Relaxed point defects in Bi3Te2S (P-3m1)

Each is one defect in a periodic cell, named by the atoms that it adds and removes. Nearby atoms may have rearranged, and its site needn't be the most stable one. Unless it was free, the lattice is the bulk crystal's, which may come from another functional.

Bi in place of one Te atom (Bi43S14Te27, charge -1), relaxed in HSE06:
84
Lattice="8.6349 7.478 0 10.7936 -3.739 0 -4.3175 0 -24.0447" pbc="T T T"
S 6.398 -1.254 -22.629
S 2.13 -1.191 -22.634
S 4.322 2.52 -22.637
S 8.63 2.55 -22.637
S 13.022 2.48 -22.648
S 0.023 2.553 -22.636
S 6.478 6.341 -22.638
Bi 15.082 3.771 -21.453
Bi 4.314 -0.025 -21.429
Bi -0.074 0.064 -21.436
Bi 8.68 0.066 -21.405
Bi 6.426 3.725 -21.403
Bi 2.185 3.823 -21.441
Bi 10.703 3.831 -21.414
Te 8.632 -2.439 -19.353
Te 6.483 1.314 -19.418
Te 10.747 1.253 -19.425
Te 8.686 5.003 -19.412
Te 4.322 -2.468 -19.349
Te 2.164 1.275 -19.313
Te 4.335 5.023 -19.348
Bi 2.157 -1.217 -17.369
Bi -0.008 2.52 -17.372
Bi 4.306 2.523 -17.368
Bi 8.627 2.523 -17.359
Bi 6.451 -1.279 -17.199
Bi 13.003 2.545 -17.194
Bi 6.422 6.296 -17.192
Te 0.017 0.025 -15.577
Te 4.291 0.013 -15.572
Te 8.635 0.026 -15.586
Te 2.166 3.724 -15.572
Te 6.487 3.734 -15.573
Te 10.774 3.741 -15.578
Bi 15.103 3.742 -15.347
Bi 6.476 1.244 -12.863
Bi 10.803 1.252 -12.862
Bi 8.635 4.994 -12.869
Bi 8.652 -2.474 -12.843
Bi 2.159 1.251 -12.843
Bi 4.318 4.966 -12.838
Bi 12.938 5 -12.831
Bi 6.478 -1.257 -11.162
Bi 8.635 2.48 -11.184
Bi 12.951 2.475 -11.161
Bi 6.48 6.214 -11.169
Bi 2.126 -1.255 -11.145
Bi 10.811 -1.242 -11.148
Bi 4.324 2.449 -11.149
Te 0.009 -0.004 -8.484
Te 4.324 -0.003 -8.492
Te 8.637 -0.002 -8.492
Te 12.96 -0.01 -8.494
Te 6.482 3.737 -8.484
Te 10.797 3.737 -8.487
Te 15.118 3.735 -8.485
Bi 8.642 -2.525 -6.738
Bi 2.168 1.211 -6.737
Bi 6.481 1.212 -6.739
Bi 10.803 1.21 -6.736
Bi 15.117 1.21 -6.738
Bi 8.643 4.95 -6.74
Bi 12.957 4.951 -6.74
Te 6.475 -1.273 -4.707
Te 10.798 -1.275 -4.702
Te 4.32 2.468 -4.707
Te 8.635 2.462 -4.705
Te 12.96 2.467 -4.714
Te 6.48 6.204 -4.703
Te 10.793 6.205 -4.704
Bi 0.023 -0.046 -2.633
Bi 4.337 -0.042 -2.637
Bi 8.656 -0.048 -2.633
Bi 12.974 -0.042 -2.637
Bi 6.496 3.693 -2.634
Bi 10.818 3.696 -2.638
Bi 15.133 3.695 -2.638
S 8.653 4.943 -1.452
S 8.637 -2.54 -1.448
S 2.166 1.217 -1.448
S 6.486 1.207 -1.445
S 10.803 1.204 -1.446
S 15.123 1.211 -1.446
S 12.959 4.952 -1.447

Bi in place of one Te atom (Bi43S14Te27, atomic moments summing to 0.8 μB), relaxed in HSE06:
84
Lattice="8.6349 7.478 0 10.7936 -3.739 0 -4.3175 0 -24.0447" pbc="T T T"
S 13.011 2.494 -22.651
S 2.143 -1.193 -22.641
S 6.433 -1.239 -22.634
S 0.018 2.547 -22.647
S 4.319 2.522 -22.645
S 8.63 2.546 -22.649
S 6.478 6.322 -22.647
Bi 15.084 3.77 -21.452
Bi 4.308 -0.007 -21.439
Bi -0.067 0.059 -21.446
Bi 8.656 0.061 -21.417
Bi 6.43 3.735 -21.416
Bi 2.165 3.815 -21.445
Bi 10.712 3.817 -21.424
Te 4.327 -2.462 -19.351
Te 8.651 -2.442 -19.352
Te 6.487 1.324 -19.412
Te 10.754 1.252 -19.419
Te 8.698 5.004 -19.412
Te 2.178 1.276 -19.322
Te 4.34 5.019 -19.344
Bi 2.157 -1.215 -17.374
Bi -0.013 2.531 -17.374
Bi 4.313 2.525 -17.368
Bi 8.629 2.523 -17.375
Bi 6.459 -1.28 -17.215
Bi 13.005 2.551 -17.217
Bi 6.417 6.303 -17.21
Te 0.021 0.031 -15.578
Te 4.304 0.023 -15.574
Te 8.644 0.03 -15.577
Te 2.176 3.732 -15.583
Te 6.49 3.743 -15.584
Te 10.786 3.751 -15.583
Bi 15.106 3.753 -15.359
Bi 8.633 -2.487 -12.869
Bi 2.154 1.248 -12.872
Bi 6.474 1.241 -12.888
Bi 10.793 1.253 -12.889
Bi 4.312 4.971 -12.854
Bi 8.625 4.992 -12.891
Bi 12.941 4.996 -12.856
Bi 2.133 -1.258 -11.18
Bi 6.477 -1.258 -11.178
Bi 10.799 -1.249 -11.189
Bi 4.324 2.453 -11.176
Bi 8.632 2.48 -11.202
Bi 12.944 2.475 -11.18
Bi 6.478 6.216 -11.186
Te -0.001 -0.016 -8.489
Te 4.314 -0.017 -8.486
Te 8.634 -0.012 -8.488
Te 12.944 -0.018 -8.489
Te 6.474 3.72 -8.491
Te 10.791 3.72 -8.489
Te 15.108 3.722 -8.49
Bi 8.638 -2.529 -6.737
Bi 2.164 1.207 -6.734
Bi 6.481 1.208 -6.735
Bi 10.797 1.206 -6.733
Bi 15.116 1.206 -6.736
Bi 8.639 4.945 -6.738
Bi 12.955 4.943 -6.733
Te 6.467 -1.281 -4.708
Te 10.782 -1.282 -4.711
Te 4.308 2.457 -4.713
Te 8.626 2.454 -4.709
Te 12.941 2.456 -4.712
Te 6.462 6.197 -4.711
Te 10.782 6.192 -4.708
Bi 0.023 -0.048 -2.623
Bi 4.341 -0.047 -2.623
Bi 8.66 -0.049 -2.623
Bi 12.974 -0.046 -2.625
Bi 6.502 3.693 -2.624
Bi 10.819 3.691 -2.624
Bi 15.135 3.69 -2.627
S 8.633 -2.541 -1.438
S 2.158 1.207 -1.44
S 6.48 1.203 -1.438
S 10.797 1.199 -1.434
S 15.115 1.202 -1.438
S 8.643 4.941 -1.44
S 12.953 4.945 -1.439

One interstitial S atom (Bi42S15Te28, charge -2), loosely relaxed in r2SCAN+rVV10:
85
Lattice="8.6349 7.478 0 10.7936 -3.739 0 -4.3175 0 -24.0447" pbc="T T T"
S -2.187 1.32 -22.942
S 2.068 -1.205 -22.701
S 4.317 2.533 -22.668
S 8.693 2.479 -22.731
S 12.998 2.577 -22.709
S 6.039 -0.99 -22.613
S 0.372 2.77 -22.61
S 6.463 5.812 -22.643
Bi 6.583 -3.559 -21.601
Bi 8.676 -0.17 -21.564
Bi -0.24 0.095 -21.603
Bi 10.754 3.772 -21.477
Bi 4.048 0.077 -21.381
Bi 6.53 3.558 -21.403
Bi 2.308 3.959 -21.389
Te 8.663 5.029 -19.352
Te 4.323 -2.474 -19.337
Te 10.781 1.287 -19.344
Te 8.632 -2.46 -19.244
Te 6.46 1.128 -19.224
Te 2.005 1.369 -19.217
Te 4.485 5.089 -19.244
Bi 4.295 2.5 -17.365
Bi 2.168 -1.225 -17.334
Bi 8.598 2.521 -17.321
Bi 12.936 2.486 -17.339
Bi 6.442 -1.234 -17.22
Bi -0.036 2.519 -17.217
Bi 6.489 6.258 -17.216
Te 4.28 0.008 -15.48
Te 6.472 3.719 -15.493
Te 10.796 3.741 -15.54
Te 15.099 3.688 -15.463
Te 2.154 3.756 -15.497
Te 0.056 0.026 -15.444
Te 8.57 0.044 -15.447
Bi 8.64 -2.484 -12.877
Bi 10.795 1.252 -12.864
Bi 4.319 4.976 -12.851
Bi 8.64 4.985 -12.882
Bi 12.95 4.989 -12.869
Bi 2.174 1.263 -12.848
Bi 6.464 1.258 -12.839
Bi 2.15 -1.263 -11.157
Bi 6.476 -1.27 -11.152
Bi 10.789 -1.261 -11.151
Bi 8.64 2.484 -11.152
Bi 6.486 6.221 -11.163
Bi 4.314 2.483 -11.108
Bi 12.953 2.481 -11.148
Te 0.033 -0.019 -8.506
Te 4.327 0.018 -8.502
Te 8.652 -0.001 -8.508
Te 12.929 -0.006 -8.504
Te 6.477 3.734 -8.508
Te 10.802 3.746 -8.504
Te 15.117 3.748 -8.533
Bi 8.657 -2.536 -6.753
Bi 15.1 1.212 -6.756
Bi 2.165 1.217 -6.7
Bi 6.496 1.224 -6.723
Bi 10.785 1.221 -6.711
Bi 8.646 4.941 -6.714
Bi 12.966 4.969 -6.747
Te 6.545 -1.291 -4.702
Te 10.768 -1.255 -4.69
Te 4.355 2.492 -4.702
Te 12.948 2.506 -4.679
Te 6.447 6.178 -4.696
Te 10.802 6.168 -4.709
Te 8.639 2.467 -4.634
Bi -0.057 -0.088 -2.685
Bi 4.414 -0.083 -2.7
Bi 12.976 0.029 -2.68
Bi 15.13 3.702 -2.554
Bi 8.664 -0.034 -2.525
Bi 6.487 3.69 -2.537
Bi 10.809 3.708 -2.532
S 2.192 1.17 -1.812
S 8.648 -2.547 -1.354
S 15.107 1.221 -1.356
S 12.987 4.964 -1.358
S 6.487 1.199 -1.338
S 10.83 1.224 -1.344
S 8.622 4.958 -1.346

One interstitial S atom (Bi42S15Te28), loosely relaxed in r2SCAN+rVV10:
85
Lattice="8.6349 7.478 0 10.7936 -3.739 0 -4.3175 0 -24.0447" pbc="T T T"
S 5.178 -1.144 -23.205
S 7.161 -1.553 -22.985
S 12.987 2.528 -22.726
S 0.033 2.591 -22.709
S 4.254 2.615 -22.698
S 8.694 2.565 -22.727
S 6.498 6.216 -22.718
S 2.053 -1.06 -22.644
Bi 15.203 3.658 -21.465
Bi 6.488 3.751 -21.478
Bi 10.836 3.849 -21.493
Bi 2.163 3.871 -21.481
Bi -0.073 0.091 -21.43
Bi 8.812 0.164 -21.443
Bi 4.056 0.254 -21.292
Te 4.332 -2.405 -19.408
Te 6.461 1.272 -19.39
Te 10.806 1.384 -19.371
Te 4.356 5.013 -19.383
Te 8.639 5.028 -19.42
Te 8.572 -2.408 -19.345
Te 1.974 1.391 -19.253
Bi 2.148 -1.197 -17.355
Bi 6.454 -1.187 -17.301
Bi 4.3 2.53 -17.295
Bi 8.583 2.549 -17.318
Bi 12.952 2.595 -17.308
Bi 6.483 6.306 -17.329
Bi -0.087 2.576 -17.241
Te 10.767 3.776 -15.553
Te -0.011 0.039 -15.528
Te 4.271 0.013 -15.534
Te 8.522 0.084 -15.474
Te 2.14 3.792 -15.546
Te 6.45 3.785 -15.538
Te 15.124 3.767 -15.533
Bi 8.632 -2.474 -12.874
Bi 2.155 1.275 -12.856
Bi 10.787 1.26 -12.852
Bi 8.633 4.998 -12.863
Bi 12.949 4.991 -12.867
Bi 6.455 1.279 -12.847
Bi 4.311 4.995 -12.843
Bi 2.155 -1.251 -11.163
Bi 6.47 -1.252 -11.163
Bi 6.476 6.235 -11.16
Bi 10.778 -1.254 -11.145
Bi 4.302 2.489 -11.123
Bi 8.627 2.49 -11.149
Bi 12.94 2.49 -11.143
Te 0.049 -0.035 -8.481
Te 4.344 -0.014 -8.473
Te 8.641 -0.038 -8.497
Te 12.963 -0.03 -8.486
Te 6.509 3.715 -8.481
Te 10.827 3.709 -8.484
Te 15.149 3.715 -8.488
Bi 8.68 -2.545 -6.69
Bi 2.188 1.201 -6.683
Bi 6.511 1.193 -6.689
Bi 10.801 1.179 -6.708
Bi 15.143 1.185 -6.715
Bi 8.672 4.925 -6.698
Bi 12.995 4.934 -6.714
Te 6.551 -1.303 -4.672
Te 12.922 2.403 -4.691
Te 6.508 6.148 -4.674
Te 10.84 6.169 -4.665
Te 10.808 -1.293 -4.634
Te 8.653 2.413 -4.607
Te 4.357 2.451 -4.647
Bi 0.073 -0.136 -2.615
Bi 4.417 -0.089 -2.59
Bi 13.025 -0.078 -2.558
Bi 15.095 3.6 -2.647
Bi 8.697 -0.078 -2.491
Bi 6.531 3.663 -2.533
Bi 10.867 3.674 -2.542
S 8.577 -2.725 -1.548
S 2.304 1.11 -1.426
S 6.511 1.199 -1.307
S 10.885 1.224 -1.332
S 15.13 1.181 -1.321
S 8.676 4.923 -1.317
S 12.999 4.916 -1.324

One interstitial S atom (Bi42S15Te28), relaxed in HSE06:
85
Lattice="8.6349 7.478 0 10.7936 -3.739 0 -4.3175 0 -24.0447" pbc="T T T"
S 5.213 -1.111 -23.171
S 7.164 -1.551 -22.817
S 8.676 2.589 -22.551
S 2.024 -1.056 -22.506
S 12.975 2.537 -22.546
S 0.018 2.636 -22.533
S 4.237 2.643 -22.543
S 6.492 6.247 -22.525
Bi -0.06 0.126 -21.278
Bi 4.065 0.231 -21.26
Bi 8.798 0.2 -21.294
Bi 15.191 3.683 -21.316
Bi 6.457 3.775 -21.313
Bi 2.149 3.891 -21.322
Bi 10.808 3.865 -21.332
Te 4.327 -2.389 -19.291
Te 6.456 1.294 -19.267
Te 4.356 5.03 -19.25
Te 8.628 5.048 -19.303
Te 8.569 -2.39 -19.222
Te 10.801 1.409 -19.244
Te 1.976 1.4 -19.142
Bi 2.152 -1.159 -17.267
Bi 6.453 -1.16 -17.212
Bi 4.292 2.544 -17.211
Bi -0.062 2.585 -17.165
Bi 8.572 2.57 -17.228
Bi 12.946 2.617 -17.211
Bi 6.47 6.34 -17.232
Te 4.271 0.034 -15.468
Te -0.005 0.059 -15.471
Te 2.141 3.818 -15.488
Te 6.437 3.801 -15.48
Te 10.758 3.794 -15.501
Te 15.117 3.792 -15.469
Te 8.551 0.086 -15.44
Bi 8.629 -2.47 -12.859
Bi 8.634 4.998 -12.856
Bi 12.949 4.992 -12.866
Bi 2.153 1.274 -12.842
Bi 6.454 1.276 -12.837
Bi 10.785 1.26 -12.841
Bi 4.312 4.995 -12.835
Bi 2.157 -1.255 -11.173
Bi 6.463 -1.253 -11.172
Bi 10.776 -1.255 -11.152
Bi 8.624 2.49 -11.159
Bi 12.94 2.492 -11.157
Bi 6.477 6.232 -11.171
Bi 4.305 2.488 -11.132
Te 8.647 -0.058 -8.556
Te 12.965 -0.048 -8.552
Te 15.151 3.694 -8.551
Te 0.045 -0.058 -8.534
Te 4.344 -0.036 -8.533
Te 6.511 3.694 -8.545
Te 10.839 3.684 -8.541
Bi 8.678 -2.566 -6.783
Bi 2.192 1.171 -6.779
Bi 6.518 1.161 -6.785
Bi 10.815 1.154 -6.799
Bi 15.144 1.161 -6.814
Bi 8.682 4.902 -6.799
Bi 13.007 4.907 -6.805
Te 6.543 -1.317 -4.784
Te 4.356 2.427 -4.766
Te 12.937 2.388 -4.806
Te 6.511 6.129 -4.788
Te 10.837 6.152 -4.786
Te 10.805 -1.319 -4.75
Te 8.654 2.391 -4.732
Bi 15.15 3.599 -2.76
Bi 0.072 -0.168 -2.749
Bi 4.388 -0.099 -2.714
Bi 8.707 -0.093 -2.661
Bi 13.044 -0.09 -2.71
Bi 6.553 3.625 -2.686
Bi 10.895 3.634 -2.696
S 8.615 -2.703 -1.633
S 2.253 1.117 -1.566
S 6.514 1.166 -1.487
S 10.878 1.192 -1.507
S 15.144 1.162 -1.502
S 8.685 4.891 -1.502
S 13.006 4.892 -1.506

One interstitial S atom (Bi42S15Te28, charge -2), loosely relaxed in HSE06:
85
Lattice="8.6349 7.478 0 10.7936 -3.739 0 -4.3175 0 -24.0447" pbc="T T T"
S -2.197 1.334 -22.864
S 2.057 -1.186 -22.521
S 6.03 -0.981 -22.471
S 8.683 2.495 -22.547
S 4.306 2.551 -22.471
S 12.998 2.603 -22.533
S 0.355 2.803 -22.472
S 6.457 5.827 -22.487
Bi 6.57 -3.506 -21.494
Bi 8.687 -0.173 -21.47
Bi -0.289 0.114 -21.503
Bi 10.731 3.796 -21.308
Bi 4.045 0.083 -21.238
Bi 6.514 3.589 -21.25
Bi 2.277 3.987 -21.239
Te 4.322 -2.454 -19.202
Te 8.638 -2.443 -19.155
Te 10.781 1.314 -19.208
Te 8.668 5.038 -19.214
Te 6.464 1.145 -19.086
Te 2.014 1.393 -19.08
Te 4.478 5.1 -19.109
Bi 4.289 2.524 -17.285
Bi 2.161 -1.202 -17.238
Bi 8.594 2.537 -17.225
Bi 12.934 2.511 -17.243
Bi 6.434 -1.2 -17.126
Bi -0.028 2.537 -17.123
Bi 6.475 6.266 -17.124
Te 2.155 3.766 -15.451
Te 10.8 3.758 -15.479
Te 0.065 0.043 -15.383
Te 4.288 0.035 -15.432
Te 8.562 0.074 -15.384
Te 6.465 3.746 -15.446
Te 15.095 3.688 -15.404
Bi 8.635 -2.486 -12.867
Bi 10.79 1.25 -12.851
Bi 8.641 4.986 -12.866
Bi 12.957 4.982 -12.858
Bi 2.169 1.263 -12.835
Bi 6.464 1.261 -12.827
Bi 4.321 4.981 -12.837
Bi 2.156 -1.268 -11.166
Bi 6.478 -1.269 -11.159
Bi 10.782 -1.265 -11.157
Bi 8.642 2.483 -11.156
Bi 12.949 2.476 -11.154
Bi 6.488 6.222 -11.167
Bi 4.312 2.484 -11.113
Te 0.031 -0.037 -8.569
Te 4.329 -0.002 -8.565
Te 8.648 -0.021 -8.571
Te 12.935 -0.026 -8.568
Te 6.478 3.714 -8.571
Te 10.807 3.727 -8.568
Te 15.122 3.726 -8.599
Bi 15.105 1.19 -6.857
Bi 8.656 -2.559 -6.849
Bi 2.169 1.193 -6.802
Bi 6.495 1.197 -6.822
Bi 10.796 1.197 -6.814
Bi 8.648 4.924 -6.818
Bi 12.976 4.947 -6.847
Te 6.536 -1.304 -4.82
Te 10.78 -1.278 -4.804
Te 4.347 2.471 -4.813
Te 8.643 2.454 -4.762
Te 12.954 2.482 -4.8
Te 6.457 6.165 -4.815
Te 10.806 6.159 -4.82
Bi -0.019 -0.101 -2.815
Bi 4.399 -0.093 -2.82
Bi 12.995 -0.013 -2.814
Bi 8.669 -0.058 -2.696
Bi 6.509 3.675 -2.701
Bi 10.831 3.674 -2.699
Bi 15.147 3.679 -2.716
S 2.193 1.164 -1.844
S 8.661 -2.565 -1.536
S 6.489 1.186 -1.528
S 10.828 1.196 -1.531
S 15.114 1.203 -1.536
S 8.641 4.939 -1.531
S 12.99 4.944 -1.538

One interstitial S atom (Bi42S15Te28, charge -1, atomic moments summing to 0.7 μB), relaxed in HSE06:
85
Lattice="8.6349 7.478 0 10.7936 -3.739 0 -4.3175 0 -24.0447" pbc="T T T"
S -2.218 1.398 -22.813
S 5.9 -0.971 -22.552
S 8.715 2.546 -22.553
S 1.994 -1.207 -22.547
S 4.309 2.592 -22.462
S 12.973 2.686 -22.545
S 0.409 2.892 -22.495
S 6.451 5.808 -22.53
Bi 6.411 -3.285 -21.479
Bi -0.432 -0.047 -21.487
Bi 8.953 -0.138 -21.432
Bi 3.956 0.083 -21.266
Bi 6.539 3.582 -21.256
Bi 10.695 3.85 -21.314
Bi 2.315 4.095 -21.243
Te 4.313 -2.389 -19.174
Te 10.814 1.351 -19.169
Te 8.661 5.073 -19.193
Te 8.653 -2.401 -19.135
Te 6.454 1.175 -19.072
Te 2.021 1.438 -19.05
Te 4.492 5.14 -19.071
Bi 4.294 2.567 -17.311
Bi 2.147 -1.128 -17.191
Bi 12.956 2.545 -17.183
Bi 8.569 2.558 -17.185
Bi 6.426 -1.162 -17.121
Bi -0.026 2.586 -17.114
Bi 6.478 6.307 -17.098
Te 10.797 3.803 -15.459
Te 4.292 0.078 -15.41
Te 8.56 0.105 -15.362
Te 15.114 3.742 -15.368
Te 2.167 3.809 -15.421
Te 6.474 3.789 -15.414
Te 0.065 0.1 -15.349
Bi 8.633 -2.482 -12.851
Bi 10.794 1.261 -12.857
Bi 8.638 4.986 -12.865
Bi 12.949 4.989 -12.863
Bi 2.162 1.267 -12.833
Bi 6.469 1.265 -12.827
Bi 4.326 4.989 -12.838
Bi 2.163 -1.261 -11.178
Bi 6.472 -1.262 -11.169
Bi 10.79 -1.246 -11.165
Bi 8.647 2.488 -11.165
Bi 12.958 2.484 -11.171
Bi 6.496 6.223 -11.169
Bi 4.318 2.494 -11.135
Te 0.032 -0.074 -8.583
Te 4.333 -0.051 -8.579
Te 8.648 -0.065 -8.586
Te 12.946 -0.065 -8.578
Te 6.479 3.674 -8.588
Te 10.815 3.678 -8.582
Te 15.129 3.68 -8.601
Bi 8.666 -2.594 -6.851
Bi 15.115 1.148 -6.862
Bi 12.981 4.903 -6.855
Bi 2.177 1.151 -6.813
Bi 6.501 1.154 -6.838
Bi 10.802 1.151 -6.833
Bi 8.656 4.884 -6.84
Te 6.536 -1.343 -4.839
Te 10.789 -1.322 -4.819
Te 4.346 2.425 -4.825
Te 8.643 2.411 -4.779
Te 12.948 2.427 -4.815
Te 6.47 6.123 -4.829
Te 10.804 6.119 -4.835
Bi -0.013 -0.148 -2.814
Bi 4.393 -0.142 -2.817
Bi 13.008 -0.067 -2.808
Bi 8.671 -0.102 -2.706
Bi 6.523 3.627 -2.713
Bi 10.834 3.618 -2.711
Bi 15.149 3.632 -2.734
S 2.204 1.109 -1.816
S 8.654 -2.607 -1.557
S 15.119 1.169 -1.553
S 12.991 4.898 -1.554
S 6.499 1.142 -1.535
S 10.832 1.16 -1.539
S 8.642 4.893 -1.539

One Te vacancy (Bi42S14Te27), relaxed in r2SCAN+rVV10:
83
Lattice="8.6349 7.478 0 10.7936 -3.739 0 -4.3175 0 -24.0447" pbc="T T T"
S 2.141 -1.21 -22.765
S 6.531 -1.201 -22.766
S -0.014 2.543 -22.759
S 4.293 2.529 -22.763
S 6.484 6.25 -22.758
S 8.621 2.478 -22.75
S 12.94 2.541 -22.737
Bi -0.014 0.017 -21.56
Bi 8.614 0.016 -21.52
Bi 4.314 0.064 -21.532
Bi 6.458 3.702 -21.497
Bi 15.131 3.748 -21.545
Bi 2.128 3.771 -21.536
Bi 10.752 3.788 -21.545
Te 4.3 -2.449 -19.464
Te 2.169 1.263 -19.453
Te 4.319 4.985 -19.469
Te 8.671 -2.461 -19.446
Te 6.48 1.217 -19.43
Te 10.86 1.342 -19.357
Te 8.565 5.019 -19.396
Bi 13.027 2.553 -17.453
Bi 2.126 -1.24 -17.365
Bi 4.341 2.444 -17.37
Bi 6.296 6.376 -17.383
Bi 6.496 -1.595 -17.346
Bi 0.018 2.528 -17.321
Bi 8.58 2.5 -17.342
Te 4.374 -0.112 -15.643
Te 8.58 -0.084 -15.626
Te -0.063 -0.003 -15.618
Te 10.818 3.708 -15.639
Te 2.211 3.794 -15.629
Te 6.429 3.813 -15.629
Bi 2.179 1.255 -12.964
Bi 8.589 -2.518 -12.889
Bi 6.482 1.256 -12.907
Bi 10.791 1.258 -12.916
Bi 8.629 5.003 -12.878
Bi 13.002 4.96 -12.902
Bi 4.327 5.055 -12.865
Bi 10.797 -1.28 -11.252
Bi 2.196 -1.246 -11.236
Bi 6.467 -1.239 -11.157
Bi 4.304 2.49 -11.223
Bi 8.635 2.476 -11.192
Bi 12.919 2.47 -11.151
Bi 6.484 6.22 -11.123
Te 0.015 0.018 -8.442
Te 4.322 0.018 -8.436
Te 8.648 0.017 -8.447
Te 12.962 0.008 -8.438
Te 6.476 3.751 -8.439
Te 10.795 3.761 -8.444
Te 15.11 3.755 -8.443
Bi 8.642 -2.5 -6.674
Bi 2.168 1.238 -6.656
Bi 6.485 1.232 -6.667
Bi 10.804 1.242 -6.671
Bi 15.117 1.236 -6.663
Bi 8.637 4.978 -6.668
Bi 12.955 4.979 -6.659
Te 6.478 -1.258 -4.607
Te 10.795 -1.255 -4.604
Te 4.318 2.481 -4.601
Te 8.637 2.481 -4.605
Te 12.955 2.481 -4.6
Te 6.477 6.228 -4.606
Te 10.79 6.22 -4.6
Bi 0.016 -0.015 -2.506
Bi 4.335 -0.022 -2.51
Bi 8.651 -0.019 -2.507
Bi 12.969 -0.024 -2.506
Bi 6.492 3.725 -2.512
Bi 10.806 3.719 -2.505
Bi 15.131 3.722 -2.51
S 8.644 -2.505 -1.272
S 2.169 1.226 -1.284
S 6.478 1.23 -1.286
S 10.794 1.226 -1.283
S 15.121 1.231 -1.288
S 8.633 4.971 -1.278
S 12.959 4.957 -1.282

One Te vacancy (Bi42S14Te27, charge -2), relaxed in r2SCAN+rVV10:
83
Lattice="8.6349 7.478 0 10.7936 -3.739 0 -4.3175 0 -24.0447" pbc="T T T"
S 2.183 -1.183 -22.758
S 6.424 -1.279 -22.731
S 13.066 2.461 -22.706
S 0.231 2.637 -22.686
S 4.338 2.562 -22.706
S 8.551 2.682 -22.748
S 6.515 6.308 -22.73
Bi 0.047 0.033 -21.512
Bi 4.34 -0.016 -21.49
Bi 15.105 3.779 -21.475
Bi 8.745 0.002 -21.433
Bi 6.478 3.79 -21.445
Bi 10.64 3.818 -21.444
Bi 2.251 3.859 -21.398
Te 8.731 -2.388 -19.512
Te 6.525 1.302 -19.453
Te 10.718 1.289 -19.465
Te 4.311 -2.485 -19.415
Te 2.205 1.249 -19.352
Te 8.675 5.064 -19.442
Te 4.626 5.277 -18.989
Bi 6.561 -1.476 -17.379
Bi 2.134 -1.211 -17.315
Bi 0.009 2.415 -17.338
Bi 4.43 2.518 -17.316
Bi 8.57 2.546 -17.314
Bi 12.968 2.517 -17.207
Bi 15.753 3.152 -16.141
Te -0.052 -0.049 -15.652
Te 4.428 -0.125 -15.616
Te 8.636 -0.051 -15.618
Te 2.187 3.688 -15.573
Te 6.481 3.721 -15.525
Te 10.747 3.765 -15.516
Bi 2.172 1.168 -13.126
Bi 8.516 -2.599 -13.036
Bi 10.776 1.236 -12.98
Bi 6.478 1.255 -13.028
Bi 13.012 4.91 -12.985
Bi 4.317 5.038 -12.908
Bi 8.621 4.969 -12.91
Bi 10.771 -1.37 -11.422
Bi 2.22 -1.272 -11.31
Bi 6.47 -1.254 -11.261
Bi 4.274 2.428 -11.334
Bi 8.611 2.427 -11.227
Bi 12.908 2.447 -11.199
Bi 6.47 6.22 -11.173
Te 0.026 -0.016 -8.501
Te 4.338 -0.003 -8.49
Te 8.657 -0.012 -8.512
Te 12.958 -0.019 -8.514
Te 6.472 3.726 -8.51
Te 10.796 3.739 -8.505
Te 15.106 3.743 -8.52
Bi 8.647 -2.529 -6.739
Bi 2.175 1.219 -6.705
Bi 6.498 1.21 -6.719
Bi 10.808 1.215 -6.735
Bi 15.118 1.225 -6.728
Bi 8.631 4.946 -6.729
Bi 12.958 4.959 -6.711
Te 6.497 -1.282 -4.66
Te 10.8 -1.281 -4.668
Te 4.342 2.477 -4.667
Te 12.952 2.461 -4.66
Te 6.475 6.197 -4.654
Te 10.792 6.193 -4.65
Te 8.651 2.459 -4.639
Bi 4.339 -0.032 -2.561
Bi 15.123 3.701 -2.554
Bi 0.029 -0.031 -2.522
Bi 8.658 -0.05 -2.531
Bi 12.976 -0.03 -2.547
Bi 6.508 3.71 -2.53
Bi 10.822 3.697 -2.529
S 8.639 -2.552 -1.319
S 2.183 1.224 -1.31
S 6.503 1.202 -1.336
S 10.818 1.2 -1.305
S 15.111 1.223 -1.322
S 8.661 4.949 -1.315
S 12.973 4.982 -1.338
